Relaxed surfaces of KBeBAs2 (I-4m2)

Miller indices refer to the conventional cell with roughly a = 3.6 Å, c = 14.1 Å. A slab's termination, or an adsorbate's site, needn't be the most stable one. Unless it was free, the lattice is the bulk crystal's, which may come from another functional.

A (103) slab (12 As, 6 B, 6 Be and 6 K atoms), relaxed in r2SCAN+rVV10 with the first 12 atoms held:
30
Lattice="3.5724 0 0 -1.7862 8.8955 0 0 0 31.2431" pbc="T T F"
B 1.786 8.501 12.057
Be 0 7.425 13.483
As 0 5.286 14.106
K 1.786 2.44 14.196
As 1.786 8.489 14.286
B 1.786 6.349 14.909
Be 0 5.273 16.334
K 1.786 0.288 17.047
As 0 3.134 16.958
As 1.786 6.337 17.137
B 1.786 4.197 17.76
Be 0 3.121 19.186
Be 1.786 2.924 8.058
As 1.786 0.766 8.2
K 1.786 6.773 8.416
As 0 3.864 8.725
B 0 1.743 9.271
Be 1.786 0.715 10.458
As 0 7.485 11.202
K 1.786 4.622 11.365
As 0 1.681 11.457
As 0 0.932 19.761
As 1.786 4.195 19.964
K 0 7.047 20.034
B 1.786 2.072 20.483
Be 0 0.847 21.971
As 1.786 2.007 22.682
K 0 4.734 22.93
B 0 8.833 23.016
As 1.786 7.733 23.155

A (112) slab (12 As, 6 B, 6 Be and 6 K atoms), relaxed in r2SCAN+rVV10:
30
Lattice="5.0521 0 0 0 7.5363 0 0 0 28.9464" pbc="T T F"
As 4.601 4.309 7.638
K 2.288 6.609 7.776
Be 1.067 3.155 8.56
B 3.993 2.965 8.946
As 0.178 1.251 9.16
As 2.44 3.64 10.234
K 5.02 5.831 10.728
Be 3.959 1.981 10.864
B 1.299 1.955 11.047
As 2.641 0.351 11.573
As 0.001 2.825 12.6
Be 1.439 1.2 13.259
B 3.79 1.18 13.316
K 2.55 4.99 13.27
As 0.065 7.11 13.961
As 2.591 2.036 14.986
B 1.264 0.429 15.63
Be 3.965 0.409 15.687
K 0.024 4.156 15.676
As 2.527 6.321 16.346
As 0.115 1.258 17.373
B 3.825 7.191 17.9
Be 1.433 7.164 18.083
K 2.494 3.315 18.218
As 4.966 5.505 18.713
As 2.704 0.359 19.786
B 1.467 6.18 20
Be 3.593 5.991 20.386
K 4.814 2.536 21.17
As 2.074 4.837 21.308

A (101) slab (20 As, 10 B, 10 Be and 10 K atoms), relaxed in r2SCAN+rVV10 with the first 28 atoms held:
50
Lattice="7.1447 0 0 -1.7862 7.3216 0 0 0 32.8821" pbc="T T F"
Be 1.786 2.571 12.111
Be 5.359 2.571 12.111
As 0 3.863 12.436
As 3.572 3.863 12.436
As 1.786 0.844 13.518
As 5.359 0.844 13.518
B 0 2.136 13.843
B 3.572 2.136 13.843
K 1.786 5.579 14.709
K 5.359 5.579 14.709
Be 1.786 1.7 15.575
Be 5.359 1.7 15.575
As 0 2.992 15.9
As 3.572 2.992 15.9
As 0 7.294 16.982
As 3.572 7.294 16.982
B 0 1.264 17.307
B 3.572 1.264 17.307
K 1.786 4.707 18.173
K 5.359 4.707 18.173
Be 1.786 0.828 19.039
Be 5.359 0.828 19.039
As 0 2.12 19.364
As 3.572 2.12 19.364
As 0 6.422 20.447
As 3.572 6.422 20.447
B 0 0.393 20.772
B 3.572 0.393 20.772
K 5.356 7.206 7.759
Be 1.786 3.676 8.925
Be 5.365 3.657 8.942
As 0.003 4.809 9.085
As 3.575 4.798 9.1
As 1.769 1.771 9.936
As 5.376 1.751 9.945
B -0.011 3.103 10.415
B 3.587 3.089 10.406
K 1.782 6.616 11.088
K 5.363 6.531 11.269
K 1.883 4.015 21.878
K 5.472 4.036 22.113
Be 0.256 7.275 22.502
Be 3.81 7.255 22.524
As 0.242 1.293 22.731
As 3.846 1.312 22.724
B 1.837 6.925 23.913
B 5.392 6.908 23.937
As 0.024 5.943 24.446
As 3.574 5.927 24.445
K 1.981 2.13 25.321

A (110) slab (24 As, 12 B, 12 Be and 12 K atoms), relaxed in r2SCAN+rVV10 with the first 26 atoms held:
60
Lattice="5.0521 0 0 0 14.2007 0 0 0 30.7163" pbc="T T F"
K 0 0 12.832
As 2.526 2.218 12.832
As 0 4.883 12.832
K 2.526 7.1 12.832
As 0 9.318 12.832
As 2.526 11.983 12.832
Be 1.263 3.55 14.095
B 3.789 3.55 14.095
B 1.263 10.651 14.095
Be 3.789 10.651 14.095
K 2.526 0 15.358
As 0 2.218 15.358
As 2.526 4.883 15.358
K 0 7.1 15.358
As 2.526 9.318 15.358
As 0 11.983 15.358
B 1.263 3.55 16.621
Be 3.789 3.55 16.621
Be 1.263 10.651 16.621
B 3.789 10.651 16.621
K 0 0 17.884
As 2.526 2.218 17.884
As 0 4.883 17.884
K 2.526 7.1 17.884
As 0 9.318 17.884
As 2.526 11.983 17.884
K 0 0 7.165
As 2.986 2.517 7.724
As 2.066 11.684 7.724
Be 1.491 3.284 9.007
Be 3.561 10.917 9.007
B 3.6 3.297 9.419
B 1.452 10.904 9.419
K 0 7.1 9.579
K 2.526 0 10.102
As 2.381 4.846 10.261
As 2.671 9.355 10.261
As 0.101 2.223 10.362
As 4.951 11.978 10.362
Be 3.755 3.582 11.578
Be 1.297 10.618 11.578
B 1.241 3.541 11.708
B 3.811 10.66 11.708
B 3.767 3.559 19.008
B 1.285 10.641 19.008
Be 1.229 3.518 19.138
Be 3.824 10.683 19.138
As 2.627 4.877 20.354
As 2.425 9.323 20.354
As 4.907 2.254 20.456
As 0.145 11.946 20.456
K 0 7.1 20.614
K 2.526 0 21.137
B 1.074 3.803 21.298
B 3.978 10.397 21.298
Be 4.017 3.816 21.71
Be 1.035 10.384 21.71
As 0.46 4.584 22.992
As 4.592 9.617 22.992
K 2.526 7.1 23.551
